Relaxed structures from a DFT study of one He atom in fluorosilicate glass (SiOF) with 7% F (modelled as Si36F8O68)

They can include metastable forms, forms that only their symmetry keeps from distorting, and reference structures, such as a clean host or a free molecule. Many lattices were held, and may come from another functional. Learned potentials proposed many of the starting structures, and made any amorphous part.

A cell of the film with one added He (8 F, 1 He, 68 O and 36 Si atoms), relaxed in r2SCAN+rVV10:
113
Lattice="11.5914 -0.0916 -0.1831 -0.0939 12.4355 0.1593 -0.1826 0.161 11.8605" pbc="T T T"
O 5.004 0.037 -0.019
Si 0.825 7.514 0.247
O 2.032 8.6 0.243
O 10.657 0.768 0.307
F 5.897 7.191 0.264
Si 8.915 4.232 0.379
O 1.433 6.036 0.473
O 8.892 11.134 0.57
Si 10.432 11.597 0.585
Si 7.427 10.524 0.746
Si 2.837 5.312 0.752
O 7.801 3.225 0.971
O 7.525 8.975 1.208
Si 6.24 3.003 1.264
O 2.568 3.808 1.266
O 11.404 7.788 1.264
Si 5.506 0.068 1.525
O 9.495 5.128 1.586
Si 6.573 7.728 1.589
O 6.557 11.366 1.838
O 6.094 1.529 1.866
F 3.59 6.122 1.889
O 11.098 11.191 1.99
F 5.746 4.05 2.341
O 7.396 6.526 2.269
F 0.887 2.225 2.44
O 5.423 8.182 2.624
Si 2.142 3.162 2.676
O 4.177 12.27 2.701
Si 8.786 5.924 2.812
Si 11.223 7.691 2.87
O 3.366 2.275 3.225
O 9.757 7.131 3.23
Si 10.735 10.657 3.462
O 11.265 9.139 3.555
Si 3.692 0.78 3.732
O 1.735 4.328 3.691
O 0.771 6.807 3.666
O 9.143 10.852 3.746
O 8.577 4.973 4.104
Si 5.272 7.882 4.199
O 2.324 0.147 4.264
Si 0.954 5.453 4.529
F 5.313 6.329 4.489
O 3.873 8.453 4.737
O 11.11 4.789 4.778
O -0.101 11.565 4.809
O 6.819 11.74 4.774
O 4.793 0.819 4.917
O 6.515 8.58 4.963
Si 8.366 11.364 5.08
Si 9.609 4.434 5.243
O 9.466 2.834 5.345
Si 1.384 11.645 5.41
O 9.233 0.202 5.521
O 2.023 10.166 5.469
Si 5.528 12.018 5.711
O 1.835 5.779 5.839
Si 3.461 9.551 5.846
O 4.568 10.727 5.827
O 8.337 10.126 6.135
Si 9.61 1.55 6.31
Si 7.436 8.798 6.264
He 6.108 3.835 6.364
O 8.367 7.514 6.444
O 9.326 5.116 6.687
O 11.121 1.501 6.889
O 1.372 12.268 6.893
O 2.998 3.809 7.223
O 6.038 12.38 7.197
Si 2.204 5.21 7.293
O 3.368 8.855 7.292
O 8.553 1.706 7.506
Si 8.919 6.445 7.512
F 6.5 8.962 7.534
Si 0.718 0.782 7.809
O 4.38 1.65 7.89
F 0.851 4.94 8.092
O 3.056 6.334 8.079
Si 3.182 2.63 8.33
O 10.164 7.107 8.284
O 1.039 7.992 8.266
Si 5.483 0.579 8.368
O 1.813 1.786 8.432
Si 2.656 7.883 8.357
O 7.756 6.128 8.587
Si 8.05 2.028 8.983
Si 11.272 8.043 8.954
O 10.86 9.621 8.987
O -0.028 12.283 9.116
O 6.65 1.269 9.248
O 7.836 3.603 9.153
O 4.712 11.873 9.456
O 3.58 3.326 9.731
Si 7.311 5.031 9.672
O 5.701 4.998 9.8
O 3.121 8.304 9.839
Si 0.06 10.909 9.946
O 9.146 1.532 10.053
O 1.616 10.471 10.1
F 0.061 2.352 10.452
Si 4.518 4.276 10.636
O -0.109 7.679 10.681
Si 2.626 9.454 10.866
Si 4.953 11.391 10.975
Si 10.294 2.063 11.052
O 8.041 5.322 11.1
O 6.453 10.808 11.188
O 11.02 11.035 11.228
O 3.578 5.408 11.304
O 3.905 10.246 11.4
O 9.943 3.511 11.653
O 5.192 3.357 11.787

A cell of the film with one added He (8 F, 1 He, 68 O and 36 Si atoms), relaxed in r2SCAN+rVV10:
113
Lattice="11.5914 -0.0916 -0.1831 -0.0939 12.4355 0.1593 -0.1826 0.161 11.8605" pbc="T T T"
O 5.006 0.038 -0.013
O 2.034 8.6 0.247
O 10.678 0.764 0.296
F 5.904 7.194 0.269
Si 0.824 7.517 0.253
Si 8.919 4.234 0.384
O 1.429 6.038 0.48
O 8.894 11.144 0.573
Si 10.438 11.596 0.586
Si 2.833 5.314 0.759
Si 7.431 10.53 0.752
O 7.797 3.232 0.968
O 7.529 8.98 1.214
Si 6.239 3.006 1.269
O 2.563 3.809 1.271
O 11.404 7.792 1.27
Si 5.508 0.071 1.53
O 9.497 5.128 1.592
Si 6.578 7.732 1.594
O 6.56 11.369 1.844
O 6.098 1.531 1.87
F 3.587 6.122 1.897
O 11.096 11.195 1.996
O 7.401 6.53 2.275
F 0.881 2.23 2.449
F 5.75 4.051 2.351
O 5.426 8.184 2.628
He 9.273 1.376 2.746
Si 2.139 3.164 2.682
O 4.178 12.272 2.706
Si 8.789 5.925 2.818
Si 11.225 7.693 2.877
O 3.363 2.275 3.227
O 9.76 7.131 3.237
Si 10.734 10.659 3.468
O 11.265 9.142 3.561
Si 3.691 0.781 3.736
O 1.736 4.33 3.698
O 0.773 6.81 3.672
O 9.143 10.853 3.755
O 8.58 4.972 4.109
Si 5.273 7.884 4.202
O 2.324 0.149 4.269
Si 0.956 5.456 4.535
F 5.313 6.33 4.491
O 3.874 8.456 4.741
O 11.112 4.792 4.785
O -0.101 11.568 4.815
O 6.82 11.746 4.78
O 4.792 0.822 4.921
O 6.516 8.581 4.967
Si 8.366 11.367 5.089
Si 9.612 4.436 5.249
O 9.471 2.836 5.355
Si 1.384 11.647 5.416
O 9.235 0.203 5.532
O 2.024 10.169 5.473
Si 5.528 12.021 5.716
O 1.838 5.782 5.845
O 4.569 10.729 5.83
Si 3.462 9.554 5.85
O 8.333 10.129 6.144
Si 9.612 1.551 6.32
Si 7.434 8.799 6.27
O 8.367 7.516 6.45
O 9.326 5.119 6.692
O 11.122 1.502 6.901
O 1.371 12.269 6.9
O 3.001 3.811 7.228
O 6.036 12.38 7.203
Si 2.209 5.213 7.298
O 3.369 8.858 7.297
O 8.552 1.709 7.513
Si 8.919 6.448 7.518
F 6.495 8.96 7.538
Si 0.72 0.782 7.818
O 4.384 1.654 7.897
F 0.856 4.944 8.099
O 3.062 6.336 8.083
Si 3.184 2.633 8.336
O 10.165 7.107 8.289
O 1.042 7.99 8.273
Si 5.484 0.58 8.375
O 1.817 1.787 8.438
Si 2.659 7.885 8.362
O 7.755 6.131 8.592
Si 8.049 2.03 8.99
Si 11.273 8.043 8.959
O 10.863 9.622 8.987
O -0.023 12.285 9.127
O 7.83 3.604 9.16
O 6.651 1.266 9.257
O 4.71 11.874 9.463
O 3.582 3.332 9.736
Si 7.313 5.035 9.679
O 5.703 5.004 9.815
O 3.124 8.305 9.844
Si 0.063 10.907 9.951
O 9.146 1.536 10.059
O 1.62 10.47 10.104
F 0.06 2.368 10.441
Si 4.516 4.281 10.645
O -0.11 7.682 10.686
Si 2.629 9.454 10.871
Si 4.954 11.392 10.981
Si 10.3 2.066 11.05
O 8.052 5.326 11.102
O 6.456 10.812 11.194
O 11.022 11.023 11.235
O 3.575 5.412 11.31
O 3.906 10.247 11.408
O 9.946 3.508 11.663
O 5.184 3.36 11.797

A cell of the film with one added He (8 F, 1 He, 68 O and 36 Si atoms), relaxed in r2SCAN+rVV10:
113
Lattice="11.5914 -0.0916 -0.1831 -0.0939 12.4355 0.1593 -0.1826 0.161 11.8605" pbc="T T T"
O 5.018 0.041 -0.02
He 2.099 0.52 0.173
O 2.033 8.603 0.248
O 10.659 0.768 0.31
F 5.898 7.189 0.271
Si 0.825 7.517 0.253
Si 8.918 4.234 0.386
O 1.434 6.039 0.477
O 8.894 11.134 0.573
Si 10.434 11.597 0.588
Si 7.429 10.522 0.75
Si 2.835 5.312 0.757
O 7.804 3.228 0.98
O 7.526 8.973 1.213
Si 6.243 3.004 1.272
O 2.562 3.807 1.27
O 11.406 7.79 1.271
Si 5.511 0.069 1.527
O 9.499 5.132 1.59
Si 6.574 7.726 1.595
O 6.56 11.364 1.841
O 6.099 1.529 1.872
F 3.59 6.119 1.895
O 11.099 11.192 1.993
O 7.399 6.526 2.276
F 5.749 4.049 2.352
F 0.881 2.23 2.45
O 5.425 8.18 2.63
Si 2.139 3.163 2.682
O 4.177 12.27 2.697
Si 8.79 5.926 2.817
Si 11.226 7.692 2.877
O 3.363 2.273 3.224
O 9.759 7.133 3.236
Si 10.736 10.659 3.466
O 11.266 9.141 3.561
Si 3.691 0.778 3.73
O 1.74 4.33 3.697
O 0.773 6.809 3.673
O 9.144 10.854 3.749
O 8.582 4.973 4.108
Si 5.272 7.881 4.205
O 2.325 0.143 4.262
Si 0.958 5.455 4.536
F 5.314 6.327 4.494
O 3.873 8.451 4.743
O 11.114 4.791 4.785
O -0.101 11.567 4.814
O 6.82 11.74 4.777
O 4.793 0.817 4.915
O 6.515 8.579 4.97
Si 8.367 11.365 5.083
Si 9.613 4.435 5.248
O 9.469 2.834 5.349
Si 1.385 11.645 5.413
O 9.233 0.203 5.526
O 2.023 10.166 5.474
Si 5.527 12.018 5.712
O 1.839 5.78 5.846
O 4.569 10.726 5.828
Si 3.461 9.551 5.851
O 8.339 10.127 6.137
Si 9.613 1.55 6.315
Si 7.437 8.798 6.27
O 8.368 7.514 6.45
O 9.328 5.117 6.692
O 11.124 1.502 6.893
O 1.376 12.272 6.895
O 3.001 3.811 7.233
O 6.036 12.38 7.198
Si 2.208 5.213 7.301
O 3.369 8.857 7.298
O 8.556 1.708 7.511
Si 8.921 6.446 7.518
F 6.502 8.964 7.541
Si 0.721 0.782 7.813
O 4.382 1.651 7.895
F 0.855 4.945 8.1
O 3.06 6.337 8.086
Si 3.184 2.631 8.338
O 10.166 7.106 8.29
O 1.041 7.992 8.274
Si 5.484 0.578 8.371
O 1.815 1.786 8.438
Si 2.659 7.886 8.364
O 7.757 6.128 8.593
Si 8.051 2.028 8.988
Si 11.273 8.043 8.96
O 10.861 9.621 8.99
O -0.026 12.283 9.118
O 7.833 3.602 9.159
O 6.652 1.266 9.251
O 4.714 11.871 9.458
O 3.583 3.323 9.741
Si 7.312 5.031 9.678
O 5.702 4.999 9.808
O 3.124 8.309 9.846
Si 0.06 10.909 9.949
O 9.146 1.533 10.059
O 1.617 10.473 10.104
F 0.06 2.357 10.454
Si 4.519 4.276 10.644
O -0.11 7.682 10.687
Si 2.627 9.458 10.871
Si 4.957 11.391 10.978
Si 10.295 2.064 11.056
O 8.043 5.321 11.105
O 6.456 10.803 11.191
O 11.02 11.035 11.232
O 3.578 5.407 11.31
O 3.903 10.254 11.408
O 9.944 3.511 11.659
O 5.195 3.359 11.796

A cell of the film with one added He (8 F, 1 He, 68 O and 36 Si atoms), relaxed in r2SCAN+rVV10:
113
Lattice="11.5914 -0.0916 -0.1831 -0.0939 12.4355 0.1593 -0.1826 0.161 11.8605" pbc="T T T"
O 5.007 0.037 -0.014
O 2.029 8.597 0.247
O 10.66 0.765 0.307
F 5.902 7.19 0.272
Si 0.821 7.512 0.253
Si 8.918 4.233 0.387
O 1.429 6.033 0.478
O 8.89 11.136 0.574
Si 10.431 11.594 0.586
Si 2.833 5.311 0.759
Si 7.427 10.523 0.755
O 7.803 3.226 0.977
O 7.527 8.974 1.221
Si 6.241 3.004 1.27
O 2.566 3.807 1.274
O 11.402 7.786 1.271
Si 5.507 0.069 1.53
O 9.497 5.129 1.593
Si 6.575 7.726 1.599
O 6.557 11.366 1.846
O 6.095 1.529 1.869
F 3.585 6.123 1.895
O 11.098 11.188 1.99
O 7.398 6.525 2.28
F 0.887 2.223 2.449
F 5.75 4.05 2.35
O 5.423 8.179 2.631
Si 2.142 3.161 2.684
O 4.176 12.271 2.704
Si 8.788 5.923 2.82
Si 11.224 7.69 2.878
O 3.367 2.275 3.232
O 9.758 7.13 3.24
Si 10.737 10.658 3.465
O 11.265 9.14 3.561
Si 3.694 0.78 3.738
O 1.735 4.327 3.699
O 0.771 6.807 3.674
O 9.145 10.857 3.748
O 8.58 4.969 4.111
Si 5.268 7.877 4.206
O 2.327 0.148 4.271
Si 0.956 5.453 4.537
F 5.305 6.324 4.493
O 3.871 8.452 4.743
O 11.112 4.791 4.789
O -0.098 11.568 4.811
O 6.822 11.736 4.784
O 4.798 0.817 4.92
O 6.512 8.571 4.972
Si 8.37 11.36 5.087
Si 9.611 4.429 5.249
O 9.471 2.827 5.345
Si 1.385 11.646 5.416
O 9.235 0.195 5.538
O 2.023 10.167 5.476
Si 5.53 12.016 5.717
O 1.838 5.778 5.846
O 4.569 10.725 5.831
Si 3.461 9.551 5.852
O 8.345 10.114 6.132
Si 9.611 1.548 6.318
Si 7.44 8.789 6.268
O 8.37 7.503 6.445
O 9.323 5.105 6.696
O 11.122 1.502 6.899
O 1.371 12.269 6.899
O 3 3.807 7.231
O 6.038 12.377 7.204
Si 2.209 5.21 7.3
O 3.37 8.855 7.299
O 8.552 1.716 7.511
Si 8.921 6.438 7.517
F 6.512 8.958 7.543
Si 0.719 0.781 7.817
O 4.381 1.648 7.898
F 0.857 4.943 8.102
O 3.063 6.333 8.085
Si 3.183 2.629 8.338
O 10.17 7.098 8.284
O 1.043 7.987 8.274
Si 5.484 0.577 8.376
O 1.815 1.785 8.44
Si 2.66 7.882 8.364
O 7.758 6.13 8.595
He 8.45 11.35 8.865
Si 8.049 2.031 8.989
Si 11.273 8.038 8.958
O 10.861 9.616 8.986
O -0.028 12.281 9.122
O 7.829 3.604 9.162
O 6.652 1.268 9.255
O 4.714 11.87 9.463
O 3.584 3.327 9.738
Si 7.311 5.034 9.681
O 5.701 5.005 9.812
O 3.124 8.304 9.846
Si 0.058 10.904 9.948
O 9.147 1.538 10.058
O 1.614 10.467 10.104
F 0.063 2.356 10.457
Si 4.518 4.279 10.644
O -0.113 7.677 10.686
Si 2.624 9.452 10.872
Si 4.952 11.388 10.983
Si 10.297 2.065 11.056
O 8.045 5.323 11.108
O 6.45 10.801 11.199
O 11.014 11.028 11.229
O 3.575 5.408 11.311
O 3.899 10.248 11.409
O 9.946 3.51 11.662
O 5.193 3.361 11.795

A cell of the film with one added He (8 F, 1 He, 68 O and 36 Si atoms), relaxed in r2SCAN+rVV10:
113
Lattice="11.5914 -0.0916 -0.1831 -0.0939 12.4355 0.1593 -0.1826 0.161 11.8605" pbc="T T T"
O 5.002 0.016 -0.011
O 10.685 0.767 0.245
F 5.936 7.2 0.282
Si 0.847 7.484 0.257
O 2.085 8.536 0.258
Si 8.92 4.25 0.378
O 1.423 5.993 0.5
O 8.918 11.143 0.589
Si 10.458 11.604 0.586
Si 2.848 5.298 0.749
Si 7.452 10.536 0.772
O 7.802 3.266 1.001
O 2.627 3.778 1.243
O 7.546 8.989 1.248
Si 6.237 3.031 1.255
O 11.425 7.792 1.261
Si 5.514 0.079 1.528
O 9.527 5.148 1.571
Si 6.6 7.733 1.614
O 6.087 1.551 1.84
F 3.6 6.117 1.882
O 6.579 11.391 1.852
O 11.116 11.257 2.01
F 5.711 4.063 2.332
O 7.426 6.53 2.292
F 0.897 2.252 2.434
O 5.439 8.174 2.641
Si 2.166 3.173 2.661
O 4.192 12.284 2.713
Si 8.825 5.928 2.812
Si 11.247 7.715 2.869
O 9.79 7.137 3.236
O 3.358 2.276 3.259
O 11.273 9.172 3.534
Si 10.746 10.69 3.468
O 1.765 4.387 3.619
O 0.807 6.859 3.68
Si 3.702 0.781 3.752
O 9.153 10.878 3.752
O 8.633 4.961 4.097
Si 5.269 7.882 4.215
O 2.348 0.124 4.287
Si 1.003 5.486 4.506
F 5.293 6.33 4.511
O 3.868 8.47 4.733
O 11.167 4.811 4.773
O -0.094 11.578 4.831
O 6.828 11.743 4.788
O 4.809 0.827 4.932
O 6.512 8.571 4.99
Si 8.376 11.37 5.093
Si 9.671 4.434 5.236
O 9.556 2.83 5.339
He 1.138 2.479 5.367
Si 1.388 11.649 5.441
O 9.238 0.205 5.548
O 2.016 10.166 5.525
Si 5.536 12.019 5.723
O 1.909 5.776 5.808
O 4.568 10.733 5.827
Si 3.466 9.554 5.86
O 8.353 10.121 6.133
Si 9.602 1.559 6.334
Si 7.456 8.79 6.274
O 8.397 7.51 6.438
O 9.371 5.114 6.679
O 1.355 12.296 6.912
O 11.068 1.478 7.011
O 3.043 3.796 7.203
O 6.044 12.36 7.214
Si 2.257 5.203 7.265
O 3.408 8.845 7.301
O 8.478 1.776 7.46
Si 8.957 6.442 7.504
F 6.54 8.954 7.558
Si 0.72 0.785 7.861
O 4.387 1.623 7.916
F 0.891 4.936 8.044
O 3.1 6.32 8.068
Si 3.202 2.631 8.329
O 10.199 7.107 8.278
O 1.081 7.975 8.274
Si 5.493 0.553 8.39
O 1.82 1.812 8.437
Si 2.698 7.866 8.361
O 7.795 6.121 8.578
Si 8.038 2.038 8.971
Si 11.312 8.03 8.958
O 10.908 9.611 9.001
O 7.799 3.6 9.195
O 0.041 12.274 9.19
O 6.665 1.241 9.267
O 4.727 11.84 9.473
O 3.604 3.351 9.716
Si 7.316 5.053 9.677
O 5.704 5.059 9.79
O 3.168 8.276 9.844
O 9.191 1.542 9.979
Si 0.107 10.882 9.988
O 1.658 10.432 10.143
F 0.082 2.416 10.435
Si 4.53 4.313 10.619
O -0.073 7.657 10.683
Si 2.673 9.408 10.889
Si 10.31 2.078 11.009
Si 4.974 11.365 10.994
O 8.045 5.345 11.105
O 6.484 10.808 11.211
O 3.575 5.43 11.289
O 11.051 10.988 11.267
O 3.95 10.202 11.428
O 9.921 3.505 11.636
O 5.221 3.395 11.76

A cell of the film with one added He (8 F, 1 He, 68 O and 36 Si atoms), relaxed in r2SCAN+rVV10:
113
Lattice="11.5914 -0.0916 -0.1831 -0.0939 12.4355 0.1593 -0.1826 0.161 11.8605" pbc="T T T"
O 4.981 0.035 -0.022
Si 0.793 7.511 0.246
O 2.005 8.593 0.241
O 10.63 0.762 0.307
F 5.874 7.181 0.264
Si 8.888 4.231 0.386
O 1.396 6.03 0.466
O 8.861 11.132 0.572
Si 10.402 11.592 0.584
Si 2.797 5.302 0.747
Si 7.398 10.518 0.748
O 7.774 3.232 0.991
O 7.497 8.968 1.21
Si 6.212 3.001 1.276
O 2.525 3.798 1.26
O 11.379 7.787 1.267
Si 5.479 0.064 1.523
O 9.475 5.132 1.585
Si 6.546 7.72 1.589
O 6.526 11.358 1.839
O 6.07 1.523 1.868
F 3.55 6.109 1.886
O 11.068 11.184 1.988
O 7.371 6.52 2.272
F 5.712 4.04 2.358
F 0.85 2.221 2.451
O 5.392 8.17 2.621
Si 2.108 3.157 2.676
O 4.145 12.267 2.695
Si 8.764 5.923 2.813
Si 11.199 7.69 2.873
O 3.334 2.271 3.22
O 9.731 7.131 3.233
Si 10.707 10.654 3.462
O 11.239 9.138 3.559
Si 3.662 0.776 3.727
O 1.709 4.327 3.688
O 0.746 6.807 3.669
O 9.114 10.849 3.746
O 8.556 4.97 4.103
Si 5.242 7.875 4.197
O 2.295 0.145 4.262
Si 0.932 5.452 4.53
F 5.28 6.323 4.492
O 3.844 8.449 4.735
O 11.088 4.79 4.783
O -0.13 11.566 4.808
O 6.791 11.737 4.772
O 4.764 0.815 4.911
O 6.489 8.572 4.957
Si 8.337 11.36 5.08
Si 9.587 4.43 5.242
O 9.447 2.828 5.337
Si 1.356 11.642 5.409
O 9.204 0.197 5.524
O 1.994 10.163 5.464
Si 5.498 12.015 5.707
O 1.817 5.774 5.838
Si 3.431 9.548 5.843
O 4.539 10.723 5.822
He 6.442 3.269 5.95
O 8.307 10.12 6.132
Si 9.586 1.547 6.307
Si 7.405 8.791 6.261
O 8.334 7.506 6.447
O 9.298 5.11 6.686
O 11.098 1.496 6.886
O 1.346 12.262 6.893
O 2.977 3.806 7.231
O 6.009 12.374 7.193
Si 2.182 5.207 7.294
O 3.337 8.853 7.29
O 8.529 1.713 7.502
Si 8.89 6.438 7.513
F 6.464 8.958 7.527
Si 0.694 0.777 7.809
O 4.359 1.646 7.894
F 0.826 4.937 8.089
O 3.031 6.333 8.081
Si 3.158 2.625 8.335
O 10.135 7.103 8.282
O 1.011 7.987 8.27
Si 5.46 0.572 8.368
O 1.789 1.781 8.432
Si 2.628 7.882 8.357
O 7.73 6.119 8.59
Si 8.029 2.021 8.983
Si 11.241 8.04 8.954
O 10.83 9.619 8.981
O -0.054 12.282 9.116
O 6.633 1.253 9.247
O 7.803 3.593 9.162
O 4.686 11.866 9.456
O 3.558 3.314 9.739
Si 7.283 5.024 9.677
O 5.672 4.995 9.805
O 3.096 8.306 9.838
Si 0.029 10.906 9.944
O 9.133 1.529 10.045
O 1.585 10.467 10.101
F 0.046 2.36 10.469
Si 4.491 4.271 10.642
O -0.144 7.682 10.682
Si 2.597 9.452 10.866
Si 4.926 11.386 10.975
Si 10.272 2.061 11.054
O 8.011 5.316 11.105
O 6.425 10.799 11.189
O 10.986 11.029 11.226
O 3.543 5.4 11.302
O 3.873 10.248 11.404
O 9.909 3.504 11.658
O 5.169 3.36 11.797

A cell of the film with one added He (8 F, 1 He, 68 O and 36 Si atoms), relaxed in r2SCAN+rVV10:
113
Lattice="11.8931 -0.1358 -0.2051 -0.1372 11.8298 0.1637 -0.206 0.1629 12.0272" pbc="T T T"
F 10.08 0.402 0.021
O 5.886 3.298 0.05
O 11.1 3.771 0.191
Si 0.646 3.221 0.659
O 0.47 1.624 0.817
F 3.164 11.771 0.793
O 7.128 8.029 0.869
O 6.108 5.612 1.28
O 2.328 7.022 1.33
Si 5.581 4.085 1.425
O 3.993 4.048 1.769
O 1.307 3.887 1.955
Si 6.567 6.997 1.969
He 7.855 11.546 2.113
Si 3.347 11.428 2.319
O 4.253 10.096 2.433
O 6.406 3.363 2.611
O 5.266 7.655 2.654
F 9.879 2.125 2.8
Si 2.693 4.089 2.751
O 4.192 0.865 2.871
Si 2.067 6.963 2.92
O 1.908 11.147 2.965
O 11.643 0.318 3.094
O 7.713 6.727 3.083
O 0.49 7.16 3.21
Si 4.37 8.777 3.369
O 11.693 9.554 3.361
O 2.605 5.536 3.47
O 2.903 8.154 3.645
O 2.758 2.889 3.833
Si 10.553 1.191 3.881
Si 11.56 8.055 3.942
Si 0.58 11.062 3.864
O 10.01 7.638 4.006
Si 3.84 1.742 4.198
Si 6.537 3.021 4.171
O 7.618 1.868 4.412
Si 8.467 7.37 4.367
O 9.488 0.178 4.58
O 5.138 2.495 4.761
O 7.716 8.741 4.762
O 5.065 9.183 4.772
O 6.806 11.159 4.884
O 11.227 2.121 4.994
O 6.975 4.335 4.985
Si 7.993 0.487 5.125
O 3.308 0.744 5.326
Si 6.507 9.638 5.317
O 0.947 11.204 5.442
O 0.39 8.178 5.585
F 9.474 4.056 5.699
O 8.383 6.391 5.658
Si 8.127 4.839 5.984
Si 2.045 0.292 6.218
O 0.591 4.139 6.513
Si 0.062 2.609 6.585
O 7.947 0.635 6.729
O 1.315 1.612 6.769
F 6.452 9.528 6.896
Si 0.248 8.109 7.177
O 10.752 8.718 7.372
O 7.737 4.504 7.502
O 2.698 5.46 7.488
O 10.976 2.296 7.645
Si 1.092 5.182 7.628
O 0.249 6.551 7.577
O 2.466 11.274 7.613
F 11.297 11.2 7.797
O 1.477 8.835 7.931
O 5.206 4.748 8.146
Si 8.229 0.034 8.193
O 8.884 10.442 8.223
Si 10.412 9.968 8.323
Si 3.871 5.522 8.612
Si 2.296 10.055 8.629
Si 6.702 4.59 8.736
F 9.367 6.825 8.712
O 4.282 7.042 8.907
O 9.114 1.091 9.022
Si 10.406 2.05 9.116
O 0.85 4.521 9.093
O 3.762 9.554 9.054
O 6.731 11.656 9.194
O 7.129 5.88 9.633
O 6.771 3.269 9.664
O 9.967 3.459 9.782
O 10.857 9.675 9.844
Si 4.232 8.286 9.926
O 3.292 4.854 9.985
Si 8.516 6.624 10.029
O 1.498 10.508 9.961
O 11.446 1.293 10.116
Si 1.731 4.788 10.423
O 5.669 8.528 10.571
O 8.233 8.075 10.654
Si 6.413 11.643 10.781
Si 0.309 10.031 10.939
O 9.366 5.699 11.04
F 4.863 11.384 10.951
O 1.271 6.198 11.073
O 3.187 8.005 11.127
Si 6.909 2.832 11.227
Si 9.638 4.114 11.23
O 6.885 1.222 11.314
Si 7.005 8.812 11.412
O 1.466 3.6 11.455
O 7.216 10.417 11.483
Si 11.398 0.669 11.615
O 0.691 8.67 11.708
O 8.306 3.406 11.822
Si 1.817 7.52 11.818
O 0.019 11.17 12.042

A cell of the film with one added He (8 F, 1 He, 68 O and 36 Si atoms), relaxed in r2SCAN+rVV10:
113
Lattice="11.8931 -0.1358 -0.2051 -0.1372 11.8298 0.1637 -0.206 0.1629 12.0272" pbc="T T T"
F 10.08 0.4 0.02
O 5.887 3.297 0.052
O 11.103 3.771 0.19
Si 0.648 3.22 0.659
O 0.471 1.623 0.814
F 3.161 11.778 0.791
O 7.135 8.023 0.867
O 6.11 5.611 1.281
O 2.326 7.019 1.328
Si 5.581 4.085 1.426
O 3.993 4.048 1.769
O 1.308 3.883 1.956
Si 6.569 6.996 1.969
He 8.627 10.382 2.3
Si 3.345 11.43 2.315
O 4.252 10.098 2.425
O 6.406 3.364 2.612
O 5.267 7.659 2.647
F 9.882 2.126 2.801
Si 2.694 4.089 2.752
O 4.19 0.867 2.87
Si 2.066 6.964 2.919
O 1.908 11.146 2.963
O 11.645 0.318 3.092
O 7.712 6.728 3.087
O 0.489 7.161 3.21
Si 4.37 8.78 3.362
O 11.694 9.555 3.361
O 2.605 5.537 3.469
O 2.904 8.156 3.64
O 2.761 2.892 3.837
Si 10.558 1.194 3.882
Si 11.56 8.056 3.943
Si 0.582 11.063 3.863
O 10.009 7.641 4.006
Si 3.842 1.742 4.199
Si 6.539 3.02 4.172
O 7.623 1.87 4.41
Si 8.468 7.368 4.371
O 9.496 0.183 4.587
O 5.142 2.491 4.762
O 7.715 8.734 4.776
O 5.066 9.188 4.764
O 6.816 11.159 4.861
O 11.236 2.125 4.991
O 6.974 4.335 4.987
Si 7.996 0.487 5.12
O 3.31 0.744 5.326
Si 6.507 9.644 5.311
O 0.948 11.205 5.442
O 0.391 8.177 5.585
F 9.474 4.047 5.697
O 8.391 6.385 5.659
Si 8.13 4.834 5.984
Si 2.047 0.292 6.218
O 0.597 4.14 6.511
Si 0.068 2.611 6.584
O 7.936 0.625 6.724
O 1.318 1.612 6.771
F 6.443 9.555 6.89
Si 0.249 8.108 7.177
O 10.753 8.718 7.372
O 7.74 4.499 7.503
O 2.702 5.462 7.489
O 10.98 2.299 7.643
Si 1.097 5.182 7.628
O 0.252 6.551 7.578
O 2.469 11.272 7.613
F 11.297 11.2 7.795
O 1.479 8.835 7.931
O 5.209 4.747 8.147
Si 8.227 0.032 8.19
O 8.884 10.441 8.221
Si 10.413 9.968 8.322
Si 3.875 5.522 8.614
Si 2.297 10.054 8.629
Si 6.705 4.587 8.737
F 9.371 6.824 8.712
O 4.287 7.042 8.911
O 9.113 1.093 9.012
Si 10.405 2.05 9.113
O 0.855 4.518 9.091
O 3.763 9.554 9.055
O 6.733 11.654 9.198
O 7.133 5.877 9.633
O 6.772 3.267 9.665
O 9.967 3.458 9.781
O 10.857 9.676 9.843
Si 4.234 8.286 9.928
O 3.295 4.853 9.985
Si 8.519 6.623 10.028
O 1.499 10.509 9.96
O 11.443 1.291 10.113
Si 1.733 4.788 10.422
O 5.672 8.53 10.572
O 8.236 8.076 10.65
Si 6.417 11.642 10.786
Si 0.309 10.031 10.937
O 9.369 5.7 11.04
F 4.867 11.383 10.957
O 1.273 6.199 11.069
O 3.189 8.006 11.129
Si 6.911 2.832 11.229
Si 9.64 4.114 11.23
O 6.891 1.221 11.319
Si 7.009 8.81 11.412
O 1.468 3.601 11.455
O 7.22 10.416 11.488
Si 11.397 0.668 11.613
O 0.692 8.67 11.706
O 8.308 3.407 11.824
Si 1.818 7.52 11.816
O 0.018 11.17 12.041
